Relaxed point defects in Mg4CdTe5 (P3m1)

Each is one defect in a periodic cell, named by the atoms that it adds and removes. Nearby atoms may have rearranged, and its site needn't be the most stable one. Unless it was free, the lattice is the bulk crystal's, which may come from another functional.

Li in place of one Mg atom (Cd18LiMg71Te90, atomic moments summing to 0.6 μB), relaxed in r2SCAN+rVV10:
180
Lattice="13.709 0 0 6.8545 11.8723 0 0 0 37.2344" pbc="T T T"
Te 4.579 2.645 0.892
Te 9.149 2.647 0.894
Te 13.718 2.648 0.897
Te 6.865 6.601 0.894
Te 11.434 6.605 0.893
Te 16.006 6.605 0.893
Te 9.151 10.56 0.899
Te 13.722 10.562 0.894
Te 18.291 10.561 0.898
Mg 4.564 2.632 3.692
Mg 9.133 2.63 3.694
Mg 13.703 2.627 3.696
Mg 6.847 6.589 3.693
Mg 11.417 6.587 3.693
Mg 15.986 6.588 3.693
Mg 9.13 10.546 3.697
Mg 13.702 10.547 3.693
Mg 18.275 10.547 3.697
Te 11.418 3.949 4.598
Te 15.988 3.95 4.596
Te 6.849 3.951 4.599
Te 9.133 7.906 4.598
Te 13.703 7.909 4.598
Te 18.27 7.907 4.598
Te 6.849 11.864 4.605
Te 11.417 11.866 4.596
Te 15.988 11.864 4.598
Mg 0.017 0.011 7.41
Mg 4.584 0.01 7.394
Mg 9.159 0.009 7.397
Mg 2.297 3.967 7.395
Mg 6.871 3.969 7.397
Mg 11.442 3.966 7.397
Mg 4.584 7.929 7.397
Mg 9.155 7.928 7.397
Mg 13.722 7.924 7.396
Te 9.155 2.648 8.305
Te 4.586 2.65 8.302
Te 13.725 2.652 8.3
Te 6.869 6.608 8.304
Te 11.438 6.604 8.304
Te 16.009 6.606 8.301
Te 9.16 10.561 8.299
Te 13.725 10.563 8.299
Te 18.293 10.562 8.3
Mg 4.561 2.628 11.099
Mg 9.144 2.627 11.102
Mg 13.704 2.575 11.103
Mg 6.852 6.598 11.102
Mg 11.414 6.581 11.1
Mg 15.992 6.581 11.097
Mg 13.706 10.547 11.094
Mg 9.092 10.569 11.102
Mg 18.318 10.569 11.103
Te 11.429 3.945 12.009
Te 15.984 3.945 12.007
Te 6.853 3.952 12.002
Te 9.139 7.913 12.007
Te 13.705 7.905 12.007
Te 18.27 7.912 12.005
Te 6.851 11.861 12.038
Te 11.421 11.86 12.004
Te 15.994 11.859 12.005
Li 0.007 -0.001 14.757
Mg 4.554 0.003 14.794
Mg 9.185 0.002 14.795
Mg 15.979 3.942 14.799
Mg 6.885 3.981 14.788
Mg 11.494 3.951 14.803
Mg 13.729 7.926 14.794
Mg 9.172 7.974 14.801
Mg 18.296 7.958 14.797
Te 13.73 2.593 15.66
Te 4.596 2.655 15.687
Te 9.165 2.653 15.689
Te 6.878 6.617 15.687
Te 11.441 6.602 15.687
Te 16.014 6.596 15.689
Te 9.124 10.588 15.664
Te 13.722 10.572 15.689
Te 18.311 10.575 15.675
Cd 13.681 2.608 18.433
Cd 9.112 10.525 18.436
Cd 18.249 10.524 18.448
Cd 4.545 2.614 18.493
Cd 9.125 2.616 18.496
Cd 6.836 6.581 18.496
Cd 11.398 6.567 18.494
Cd 15.974 6.567 18.494
Cd 13.686 10.53 18.492
Te 6.844 3.945 19.522
Te 11.422 3.939 19.532
Te 15.977 3.936 19.529
Te 9.133 7.907 19.532
Te 13.7 7.9 19.523
Te 18.267 7.902 19.531
Te 11.41 11.857 19.526
Te 15.984 11.858 19.53
Te 20.552 11.855 19.529
Mg 0.019 0.016 22.312
Mg 4.587 0.017 22.318
Mg 9.158 0.017 22.32
Mg 2.301 3.973 22.319
Mg 6.874 3.976 22.316
Mg 11.444 3.972 22.319
Mg 4.589 7.93 22.319
Mg 9.158 7.933 22.317
Mg 13.726 7.931 22.314
Te 4.589 2.656 23.2
Te 9.156 2.655 23.203
Te 13.728 2.652 23.207
Te 6.874 6.613 23.204
Te 11.443 6.611 23.201
Te 16.01 6.612 23.201
Te 9.158 10.57 23.206
Te 13.727 10.569 23.202
Te 18.298 10.568 23.203
Cd 4.55 2.619 26.028
Cd 9.121 2.621 26.031
Cd 13.689 2.623 26.032
Cd 6.838 6.577 26.032
Cd 11.406 6.58 26.027
Cd 15.977 6.579 26.029
Cd 9.122 10.535 26.031
Cd 13.693 10.533 26.03
Cd 18.262 10.535 26.029
Te 6.84 3.943 27.031
Te 11.41 3.948 27.031
Te 15.983 3.946 27.027
Te 9.128 7.902 27.031
Te 13.698 7.9 27.03
Te 18.268 7.903 27.029
Te 11.415 11.858 27.028
Te 15.983 11.86 27.029
Te 20.552 11.861 27.029
Mg 0.015 0.013 29.825
Mg 4.584 0.011 29.826
Mg 9.155 0.013 29.827
Mg 2.3 3.969 29.825
Mg 6.87 3.97 29.828
Mg 11.44 3.971 29.827
Mg 4.585 7.927 29.826
Mg 9.154 7.927 29.827
Mg 13.723 7.927 29.827
Te 4.584 2.649 30.72
Te 9.156 2.651 30.722
Te 13.724 2.65 30.722
Te 6.869 6.608 30.723
Te 11.439 6.608 30.724
Te 16.009 6.608 30.72
Te 9.153 10.566 30.721
Te 13.724 10.565 30.721
Te 18.296 10.566 30.719
Mg 4.56 2.629 33.519
Mg 9.131 2.629 33.521
Mg 13.7 2.629 33.521
Mg 6.845 6.587 33.522
Mg 11.414 6.586 33.522
Mg 15.984 6.587 33.519
Mg 9.13 10.545 33.52
Mg 13.701 10.544 33.52
Mg 18.272 10.545 33.519
Te 6.845 3.947 34.425
Te 11.415 3.948 34.426
Te 15.985 3.949 34.424
Te 9.129 7.907 34.426
Te 13.699 7.905 34.425
Te 18.269 7.907 34.424
Te 11.416 11.863 34.424
Te 15.986 11.863 34.424
Te 20.556 11.864 34.428
Mg 0.011 0.008 37.227
Mg 4.58 0.006 37.224
Mg 9.153 0.008 37.224
Mg 2.294 3.966 37.223
Mg 6.864 3.964 37.223
Mg 11.434 3.966 37.224
Mg 4.581 7.924 37.223
Mg 9.149 7.924 37.225
Mg 13.72 7.923 37.224

As in place of one Te atom (AsCd8Mg32Te39, charge +1), loosely relaxed in r2SCAN+rVV10:
80
Lattice="9.1393 0 0 4.5697 7.9149 0 0 0 37.2344" pbc="T T T"
Mg 4.594 0.005 -0.001
Mg 2.31 3.942 0.034
Te 11.463 6.605 0.848
Te 4.622 2.648 0.869
Te 9.135 2.679 0.886
Te 6.872 6.648 0.899
Mg 4.569 2.628 3.682
Mg 9.118 2.638 3.695
Mg 6.842 6.602 3.706
Mg 11.42 6.587 3.667
Te 11.414 3.945 4.567
Te 6.835 3.96 4.591
Te 9.138 7.902 4.58
Te 13.686 7.913 4.588
Mg 4.589 0.019 7.378
Mg 9.148 0.026 7.384
Mg 2.299 3.976 7.367
Mg 6.867 3.984 7.387
Te 4.585 2.661 8.284
Te 9.156 2.668 8.294
Te 6.87 6.627 8.289
Te 11.443 6.612 8.29
Mg 4.545 2.62 11.066
Mg 9.115 2.628 11.08
Mg 6.826 6.586 11.073
Mg 11.403 6.571 11.072
Te 6.82 3.944 11.997
Te 11.403 3.933 12.013
Te 9.116 7.893 11.994
Te 13.675 7.9 12.004
Mg 9.122 0.025 14.777
Mg 2.302 3.955 14.787
Mg 6.835 3.98 14.767
Mg 9.148 7.912 14.761
Te 4.585 2.624 15.715
Te 9.127 2.672 15.675
Te 6.848 6.625 15.678
Te 11.424 6.596 15.707
Cd 4.532 2.533 18.514
Cd 9.035 2.613 18.464
Cd 11.328 6.514 18.505
Cd 6.774 6.565 18.465
Te 2.243 3.867 19.492
Te 6.785 3.962 19.536
Te 13.629 7.899 19.48
Te 9.077 7.834 19.611
Mg 9.135 0.1 22.211
Mg 2.322 3.843 22.228
Mg 6.785 4.098 22.29
Mg 9.122 7.847 22.379
Te 11.491 6.49 23.124
Te 4.624 2.582 23.218
Te 9.077 2.74 23.173
Te 6.733 6.724 23.386
Cd 11.436 5.804 25.79
Cd 8.952 2.626 25.946
Cd 5.429 6.584 25.921
Cd 4.923 2.578 25.999
Te 6.876 4.385 27.003
Te 2.41 3.379 27.094
Te 5.794 0.065 27.188
As 8.459 0.404 27.289
Mg 6.866 4.106 29.816
Mg 9.113 0.098 29.895
Mg 2.397 3.812 29.91
Mg 9.484 7.862 30.027
Te 6.968 6.793 30.558
Te 9.127 2.753 30.712
Te 4.737 2.605 30.762
Te 11.659 6.405 30.867
Mg 6.872 6.668 33.429
Mg 9.103 2.675 33.547
Mg 4.629 2.615 33.592
Mg 11.484 6.508 33.684
Te 0.024 0.029 34.401
Te 6.849 4.051 34.395
Te 9.177 7.874 34.404
Te 2.303 3.853 34.455
Mg 0.028 0.045 37.228
Mg 6.87 4.023 37.225

As in place of one Te atom (AsCd8Mg32Te39, atomic moments summing to 0.5 μB), relaxed in r2SCAN+rVV10:
80
Lattice="9.1393 0 0 4.5697 7.9149 0 0 0 37.2344" pbc="T T T"
Mg 4.561 0.003 0.016
Mg 9.126 0 0.013
Mg 6.845 3.959 0.011
Mg 11.416 3.959 0.018
Te 4.566 2.643 0.94
Te 9.132 2.642 0.929
Te 6.848 6.599 0.927
Te 11.415 6.599 0.941
Mg 4.531 2.612 3.743
Mg 9.092 2.613 3.727
Mg 6.812 6.565 3.725
Mg 11.376 6.567 3.745
Te 13.667 7.885 4.635
Te 6.811 3.931 4.673
Te 11.372 3.919 4.651
Te 9.082 7.883 4.657
Mg 13.684 7.911 7.429
Mg 11.379 3.923 7.453
Mg 6.834 3.957 7.477
Mg 9.075 7.903 7.459
Te 4.542 2.631 8.34
Te 11.391 6.587 8.285
Te 9.104 2.608 8.418
Te 6.795 6.595 8.434
Mg 4.442 2.549 11.132
Mg 11.477 6.601 11.058
Mg 8.984 2.473 11.239
Mg 6.64 6.51 11.257
Te 11.31 3.92 11.983
Te 9.063 7.809 11.988
As 13.608 7.853 12.013
Te 6.722 3.857 12.057
Mg 0.255 0.128 14.609
Mg 4.694 0.052 14.759
Mg 2.388 4.036 14.754
Mg 6.928 3.99 14.819
Te 11.627 6.712 15.55
Te 4.641 2.681 15.687
Te 9.255 2.714 15.669
Te 6.994 6.641 15.679
Cd 11.494 6.624 18.394
Cd 4.543 2.613 18.506
Cd 9.15 2.639 18.492
Cd 6.873 6.584 18.501
Te 0.047 0.02 19.504
Te 6.862 3.953 19.49
Te 11.439 4.016 19.473
Te 9.202 7.893 19.475
Mg 0.028 0.025 22.298
Mg 4.607 0.018 22.275
Mg 2.31 3.995 22.274
Mg 6.876 3.979 22.282
Te 4.59 2.661 23.169
Te 9.17 2.671 23.173
Te 6.89 6.622 23.171
Te 11.456 6.626 23.191
Cd 4.529 2.613 26.002
Cd 9.101 2.615 26.003
Cd 6.817 6.573 26.002
Cd 11.385 6.569 26.023
Te 6.832 3.948 27.013
Te 11.402 3.943 27.025
Te 9.115 7.907 27.023
Te 13.69 7.907 27.02
Mg 0.014 0.019 29.819
Mg 4.582 0.018 29.82
Mg 2.298 3.974 29.821
Mg 6.867 3.976 29.813
Te 4.587 2.658 30.732
Te 9.153 2.66 30.731
Te 6.87 6.615 30.731
Te 11.44 6.616 30.73
Mg 4.543 2.623 33.53
Mg 9.113 2.623 33.53
Mg 6.829 6.581 33.53
Mg 11.397 6.579 33.53
Te 6.825 3.939 34.445
Te 9.11 7.897 34.449
Te 13.678 7.896 34.447
Te 11.394 3.938 34.45

Cu in place of one Cd atom (Cd17CuMg72Te90, charge -1), relaxed in r2SCAN+rVV10:
180
Lattice="13.709 0 0 6.8545 11.8723 0 0 0 37.2344" pbc="T T T"
Te 4.574 2.64 0.889
Te 9.142 2.639 0.888
Te 13.713 2.647 0.887
Te 6.858 6.597 0.888
Te 11.428 6.599 0.888
Te 15.999 6.602 0.89
Te 9.149 10.554 0.887
Te 13.718 10.556 0.889
Te 18.288 10.559 0.887
Mg 4.563 2.632 3.687
Mg 9.132 2.629 3.688
Mg 13.702 2.633 3.685
Mg 6.844 6.59 3.688
Mg 11.416 6.589 3.687
Mg 15.986 6.589 3.688
Mg 9.133 10.546 3.685
Mg 13.701 10.546 3.688
Mg 18.27 10.546 3.685
Te 11.417 3.95 4.596
Te 6.85 3.951 4.597
Te 15.987 3.95 4.596
Te 9.13 7.909 4.595
Te 13.701 7.908 4.595
Te 18.269 7.91 4.598
Te 11.416 11.866 4.595
Te 15.986 11.864 4.598
Te 20.556 11.866 4.591
Mg -0.001 0 7.394
Mg 4.566 0.002 7.4
Mg 9.143 0.001 7.403
Mg 2.287 3.956 7.401
Mg 6.859 3.956 7.401
Mg 11.43 3.959 7.401
Mg 4.571 7.918 7.404
Mg 9.144 7.919 7.4
Mg 13.71 7.915 7.401
Te 4.573 2.639 8.304
Te 9.146 2.64 8.304
Te 13.711 2.632 8.299
Te 6.859 6.596 8.297
Te 11.425 6.596 8.307
Te 15.994 6.595 8.304
Te 9.134 10.557 8.306
Te 13.708 10.555 8.299
Te 18.282 10.556 8.306
Mg 4.55 2.624 11.117
Mg 9.137 2.627 11.116
Mg 13.702 2.626 11.112
Mg 6.845 6.582 11.108
Mg 11.417 6.575 11.12
Mg 15.983 6.58 11.116
Mg 9.122 10.544 11.12
Mg 13.695 10.541 11.11
Mg 18.276 10.55 11.118
Te 6.842 3.941 11.999
Te 11.421 3.939 12.02
Te 15.98 3.945 12.021
Te 9.13 7.898 12.005
Te 13.7 7.904 12.01
Te 18.27 7.906 12
Te 11.412 11.859 12.014
Te 15.981 11.859 12.007
Te 20.553 11.869 12.025
Mg 4.556 -0.001 14.832
Mg 9.149 0.002 14.825
Mg 6.857 3.946 14.814
Mg 11.49 3.919 14.848
Mg 15.938 3.922 14.849
Mg 9.141 7.907 14.821
Mg 13.71 7.897 14.829
Mg 18.279 7.918 14.815
Mg 13.712 0.069 14.854
Te 4.565 2.64 15.691
Te 9.149 2.642 15.688
Te 6.852 6.587 15.693
Te 11.422 6.582 15.694
Te 16.002 6.585 15.693
Te 9.127 10.546 15.69
Te 13.708 10.548 15.675
Te 18.291 10.555 15.691
Te 13.714 2.637 15.87
Cd 4.467 2.634 18.54
Cd 9.201 2.644 18.54
Cu 13.709 2.63 18.489
Cd 11.407 6.465 18.545
Cd 15.984 6.483 18.542
Cd 6.826 6.551 18.538
Cd 13.669 10.51 18.509
Cd 9.017 10.554 18.543
Cd 18.323 10.586 18.542
Te 13.68 0.201 19.42
Te 11.592 3.811 19.426
Te 15.813 3.836 19.428
Te 6.835 3.902 19.483
Te 9.134 7.881 19.479
Te 13.693 7.871 19.483
Te 18.254 7.907 19.484
Te 11.38 11.836 19.479
Te 15.965 11.844 19.482
Mg 13.711 0.022 22.185
Mg 11.449 3.948 22.188
Mg 2.281 3.952 22.187
Mg 6.861 3.953 22.259
Mg 4.578 7.919 22.262
Mg 9.141 7.91 22.259
Mg 13.714 7.912 22.26
Mg 11.42 11.868 22.259
Mg 15.996 11.87 22.258
Te 4.565 2.642 23.146
Te 9.16 2.644 23.144
Te 11.427 6.582 23.149
Te 16.003 6.583 23.147
Te 9.122 10.555 23.146
Te 18.298 10.564 23.15
Te 13.719 2.639 23.161
Te 6.857 6.59 23.17
Te 13.708 10.552 23.167
Cd 4.552 2.624 25.965
Cd 9.132 2.623 25.964
Cd 13.697 2.624 25.968
Cd 6.837 6.573 25.992
Cd 11.408 6.57 25.968
Cd 15.982 6.574 25.966
Cd 9.116 10.532 25.964
Cd 13.69 10.533 25.987
Cd 18.268 10.538 25.969
Te 2.278 3.945 26.999
Te 6.846 3.933 26.994
Te 11.415 3.942 27.001
Te 9.131 7.899 26.995
Te 13.697 7.894 26.993
Te 18.264 7.904 26.998
Te 11.404 11.86 26.99
Te 15.983 11.859 26.993
Te 20.553 11.86 26.994
Mg 0.004 0.004 29.777
Mg 4.57 0.004 29.774
Mg 9.147 0.003 29.777
Mg 2.292 3.96 29.783
Mg 6.862 3.958 29.778
Mg 11.432 3.961 29.785
Mg 4.576 7.921 29.781
Mg 9.147 7.921 29.777
Mg 13.716 7.918 29.776
Te 4.578 2.64 30.705
Te 9.146 2.64 30.704
Te 13.715 2.638 30.71
Te 6.862 6.598 30.697
Te 11.431 6.602 30.703
Te 16 6.6 30.702
Te 9.139 10.558 30.705
Te 13.711 10.559 30.695
Te 18.285 10.558 30.706
Mg 4.565 2.631 33.492
Mg 9.132 2.628 33.492
Mg 13.704 2.631 33.497
Mg 6.846 6.589 33.486
Mg 11.415 6.587 33.491
Mg 15.985 6.59 33.491
Mg 9.132 10.546 33.492
Mg 13.699 10.544 33.485
Mg 18.273 10.546 33.494
Te 11.417 3.948 34.414
Te 2.281 3.953 34.416
Te 6.85 3.953 34.411
Te 9.13 7.906 34.413
Te 13.699 7.907 34.415
Te 18.272 7.907 34.414
Te 11.417 11.865 34.414
Te 15.984 11.861 34.411
Te 20.558 11.865 34.418
Mg 0.01 0.006 37.211
Mg 4.578 0.001 37.207
Mg 9.146 0.002 37.205
Mg 2.291 3.964 37.209
Mg 6.858 3.959 37.205
Mg 11.425 3.961 37.207
Mg 4.575 7.92 37.208
Mg 9.142 7.916 37.206
Mg 13.713 7.918 37.208

Cu in place of one Cd atom (Cd17CuMg72Te90, atomic moments summing to 0.7 μB), relaxed in r2SCAN+rVV10:
180
Lattice="13.709 0 0 6.8545 11.8723 0 0 0 37.2344" pbc="T T T"
Te 4.576 2.643 0.902
Te 9.146 2.644 0.902
Te 13.715 2.645 0.905
Te 6.862 6.599 0.904
Te 11.432 6.602 0.903
Te 16.002 6.603 0.903
Te 9.146 10.556 0.907
Te 13.718 10.559 0.904
Te 18.285 10.557 0.906
Mg 4.56 2.629 3.698
Mg 9.13 2.627 3.699
Mg 13.697 2.629 3.699
Mg 6.845 6.585 3.701
Mg 11.414 6.585 3.698
Mg 15.983 6.585 3.699
Mg 9.131 10.54 3.701
Mg 13.699 10.543 3.7
Mg 18.268 10.54 3.701
Te 6.846 3.946 4.613
Te 11.415 3.949 4.613
Te 15.983 3.947 4.611
Te 9.131 7.903 4.615
Te 13.698 7.904 4.613
Te 18.268 7.902 4.616
Te 11.414 11.863 4.611
Te 15.985 11.861 4.615
Te 20.555 11.861 4.605
Mg 0.01 0.006 7.4
Mg 4.576 0.005 7.407
Mg 9.152 0.005 7.41
Mg 2.294 3.962 7.406
Mg 6.868 3.961 7.409
Mg 11.437 3.963 7.407
Mg 4.579 7.921 7.41
Mg 9.151 7.92 7.41
Mg 13.718 7.916 7.408
Te 4.58 2.645 8.318
Te 9.154 2.643 8.322
Te 13.718 2.64 8.316
Te 6.865 6.6 8.317
Te 11.434 6.598 8.325
Te 16.003 6.598 8.321
Te 9.144 10.559 8.32
Te 13.717 10.557 8.312
Te 18.292 10.56 8.32
Mg 4.556 2.623 11.113
Mg 9.142 2.623 11.118
Mg 13.702 2.621 11.11
Mg 6.843 6.58 11.11
Mg 11.416 6.567 11.12
Mg 15.976 6.573 11.117
Mg 9.124 10.54 11.116
Mg 13.696 10.534 11.106
Mg 18.275 10.544 11.116
Te 2.272 3.936 12.039
Te 6.849 3.94 12.019
Te 11.427 3.933 12.045
Te 9.13 7.897 12.018
Te 13.695 7.899 12.03
Te 18.264 7.899 12.018
Te 11.414 11.857 12.024
Te 15.981 11.854 12.023
Te 20.557 11.865 12.04
Mg 4.575 -0.001 14.819
Mg 9.159 0 14.817
Mg 13.736 0.064 14.843
Mg 15.953 3.925 14.839
Mg 6.873 3.957 14.813
Mg 4.575 7.918 14.812
Mg 9.148 7.909 14.813
Mg 13.705 7.901 14.827
Mg 11.502 3.931 14.851
Te 4.576 2.643 15.706
Te 9.164 2.641 15.708
Te 6.856 6.594 15.707
Te 11.42 6.583 15.718
Te 16.001 6.583 15.705
Te 9.147 10.547 15.707
Te 13.723 10.551 15.7
Te 18.307 10.56 15.703
Te 13.721 2.634 15.894
Cd 4.475 2.593 18.528
Cd 9.176 2.615 18.532
Cu 13.663 2.592 18.507
Cd 15.901 6.503 18.53
Cd 6.796 6.563 18.53
Cd 13.679 10.507 18.518
Cd 9.053 10.551 18.537
Cd 18.308 10.568 18.529
Cd 11.345 6.494 18.553
Te 13.712 0.182 19.459
Te 11.593 3.844 19.465
Te 15.777 3.815 19.458
Te 6.823 3.913 19.504
Te 9.089 7.894 19.521
Te 13.65 7.878 19.52
Te 18.214 7.886 19.503
Te 11.399 11.832 19.525
Te 15.986 11.846 19.521
Mg 13.72 0.026 22.246
Mg 4.572 0.004 22.318
Mg 9.147 0.003 22.314
Mg 15.968 3.946 22.264
Mg 6.862 3.965 22.305
Mg 11.447 3.955 22.254
Mg 9.132 7.921 22.317
Mg 13.703 7.917 22.309
Mg 18.278 7.921 22.302
Te 9.154 2.65 23.172
Te 13.707 2.639 23.208
Te 4.564 2.655 23.166
Te 6.847 6.599 23.197
Te 11.417 6.588 23.179
Te 15.995 6.587 23.167
Te 9.13 10.564 23.179
Te 13.714 10.556 23.195
Te 18.301 10.564 23.168
Cd 4.541 2.621 26.002
Cd 9.121 2.621 26.007
Cd 13.684 2.62 26.022
Cd 6.829 6.574 26.028
Cd 11.398 6.569 26.008
Cd 15.97 6.569 26.001
Cd 9.111 10.535 26.01
Cd 13.687 10.528 26.025
Cd 18.263 10.535 26.002
Te 6.834 3.933 27.014
Te 11.401 3.942 27.025
Te 15.977 3.941 27.017
Te 9.122 7.899 27.016
Te 13.689 7.889 27.013
Te 18.253 7.901 27.011
Te 11.402 11.859 27.009
Te 15.979 11.856 27.01
Te 20.544 11.855 27.017
Mg 0.009 0.01 29.809
Mg 4.576 0.008 29.806
Mg 9.151 0.008 29.807
Mg 2.295 3.965 29.811
Mg 6.865 3.965 29.81
Mg 11.433 3.967 29.816
Mg 4.577 7.924 29.808
Mg 9.149 7.924 29.81
Mg 13.718 7.921 29.809
Te 4.58 2.645 30.716
Te 9.148 2.644 30.718
Te 13.718 2.645 30.719
Te 6.862 6.604 30.714
Te 11.433 6.606 30.719
Te 16.003 6.604 30.717
Te 9.145 10.561 30.716
Te 13.717 10.561 30.712
Te 18.29 10.561 30.714
Mg 4.558 2.627 33.512
Mg 9.127 2.626 33.513
Mg 13.697 2.627 33.513
Mg 6.842 6.586 33.511
Mg 11.412 6.584 33.514
Mg 15.981 6.584 33.512
Mg 9.127 10.542 33.512
Mg 13.697 10.542 33.509
Mg 18.269 10.543 33.511
Te 6.843 3.948 34.426
Te 11.413 3.945 34.427
Te 15.982 3.946 34.428
Te 9.127 7.905 34.426
Te 13.697 7.905 34.427
Te 18.266 7.905 34.426
Te 11.413 11.861 34.427
Te 15.983 11.86 34.427
Te 20.554 11.863 34.43
Mg 0.007 0.006 37.226
Mg 4.576 0.003 37.224
Mg 9.148 0.006 37.223
Mg 2.291 3.964 37.224
Mg 6.861 3.962 37.222
Mg 11.431 3.963 37.223
Mg 4.578 7.921 37.222
Mg 9.146 7.92 37.223
Mg 13.717 7.921 37.223

Sb in place of one Te atom (Cd8Mg32SbTe39, charge +1), relaxed in r2SCAN+rVV10:
80
Lattice="9.1393 0 0 4.5697 7.9149 0 0 0 37.2344" pbc="T T T"
Mg 0.031 0.032 0
Mg 4.594 0.005 0.044
Mg 6.872 4.005 0.02
Mg 2.314 3.937 0.077
Te 4.623 2.645 0.909
Te 9.14 2.661 0.904
Te 6.87 6.635 0.912
Te 11.469 6.603 0.872
Mg 4.568 2.625 3.715
Mg 9.118 2.629 3.71
Mg 6.836 6.593 3.718
Mg 11.421 6.586 3.686
Te 11.408 3.944 4.576
Te 6.84 3.953 4.602
Te 9.131 7.894 4.585
Te 13.688 7.907 4.598
Mg 4.59 0.017 7.38
Mg 9.151 0.024 7.391
Mg 2.299 3.975 7.372
Mg 6.87 3.983 7.394
Te 4.587 2.659 8.278
Te 9.158 2.666 8.292
Te 6.872 6.625 8.286
Te 11.444 6.611 8.284
Mg 4.547 2.621 11.057
Mg 9.118 2.627 11.074
Mg 6.828 6.586 11.066
Mg 11.406 6.571 11.063
Te 6.823 3.944 11.982
Te 11.406 3.935 11.998
Te 9.119 7.893 11.976
Te 13.678 7.899 11.991
Mg 4.587 0.004 14.742
Mg 9.132 0.03 14.762
Mg 2.31 3.964 14.768
Mg 6.852 3.987 14.751
Te 4.596 2.632 15.679
Te 9.142 2.677 15.656
Te 6.859 6.632 15.657
Te 11.433 6.605 15.686
Cd 9.06 2.623 18.447
Cd 6.79 6.576 18.444
Cd 4.543 2.548 18.472
Cd 11.344 6.54 18.48
Te 2.267 3.892 19.455
Te 6.798 3.968 19.496
Te 13.65 7.91 19.456
Te 9.089 7.855 19.576
Mg 9.157 0.103 22.19
Mg 2.352 3.878 22.186
Mg 6.8 4.102 22.245
Mg 9.131 7.878 22.343
Te 9.105 2.761 23.095
Te 11.496 6.523 23.08
Te 4.636 2.606 23.205
Te 6.763 6.716 23.344
Cd 11.532 5.878 25.756
Cd 8.967 2.726 25.853
Cd 5.491 6.499 25.876
Cd 4.867 2.569 25.999
Te 6.863 4.331 27.017
Te 2.388 3.455 27.078
Te 10.141 7.913 27.151
Sb 8.43 0.423 27.327
Mg 6.852 4.071 29.836
Mg 2.386 3.831 29.902
Mg 9.424 7.856 29.999
Mg 9.116 0.072 30.129
Te 6.964 6.735 30.637
Te 4.706 2.592 30.771
Te 9.131 2.769 30.766
Te 11.577 6.406 30.91
Mg 6.883 6.64 33.496
Mg 4.619 2.604 33.604
Mg 9.117 2.68 33.597
Mg 11.458 6.501 33.724
Te 0.019 0.017 34.406
Te 6.843 4.021 34.429
Te 2.313 3.851 34.501
Te 9.167 7.877 34.456
